Relaxed crystal structures

Ti2Ge3Si (Pmma), relaxed in r2SCAN:
{"group": "Pmma", "cell": {"a": 3.639, "b": 3.61, "c": 14.252}, "sites": [["Ti", "2e", 0.25, 0, 0.1079], ["Ti", "2f", 0.25, 0.5, 0.6076], ["Ge", "2e", 0.25, 0, 0.4379], ["Ge", "2e", 0.25, 0, 0.7497], ["Ge", "2f", 0.25, 0.5, 0.9379], ["Si", "2f", 0.25, 0.5, 0.2499]]}

Ti3ZnGa8 (P4/mmm), relaxed in r2SCAN:
{"group": "P4/mmm", "cell": {"a": 3.947, "c": 11.694}, "sites": [["Ti", "1a", 0, 0, 0], ["Ti", "2g", 0, 0, 0.3319], ["Zn", "1c", 0.5, 0.5, 0], ["Ga", "4i", 0, 0.5, 0.162], ["Ga", "2h", 0.5, 0.5, 0.3317], ["Ga", "2e", 0, 0.5, 0.5]]}

Ti3ZnGa6Al2 (P4/mmm), relaxed in r2SCAN:
{"group": "P4/mmm", "cell": {"a": 3.941, "c": 11.691}, "sites": [["Ti", "1a", 0, 0, 0], ["Ti", "2g", 0, 0, 0.3316], ["Zn", "1c", 0.5, 0.5, 0], ["Ga", "4i", 0, 0.5, 0.1634], ["Al", "2h", 0.5, 0.5, 0.3329], ["Ga", "2e", 0, 0.5, 0.5]]}

HfTi2ZnGa6Al2 (P4/mmm), relaxed in r2SCAN:
{"group": "P4/mmm", "cell": {"a": 3.988, "c": 11.785}, "sites": [["Hf", "1a", 0, 0, 0], ["Ti", "2g", 0, 0, 0.3346], ["Zn", "1c", 0.5, 0.5, 0], ["Ga", "4i", 0, 0.5, 0.1701], ["Al", "2h", 0.5, 0.5, 0.3357], ["Ga", "2e", 0, 0.5, 0.5]]}

HfTi2ZnGa6Al2 (Pmmm), relaxed in r2SCAN:
{"group": "Pmmm", "cell": {"a": 3.966, "b": 3.985, "c": 11.861}, "sites": [["Hf", "1a", 0, 0, 0], ["Ti", "2q", 0, 0, 0.3388], ["Zn", "1f", 0.5, 0.5, 0], ["Al", "2r", 0, 0.5, 0.1697], ["Ga", "2s", 0.5, 0, 0.1689], ["Ga", "2t", 0.5, 0.5, 0.3318], ["Ga", "1g", 0, 0.5, 0.5], ["Ga", "1d", 0.5, 0, 0.5]]}
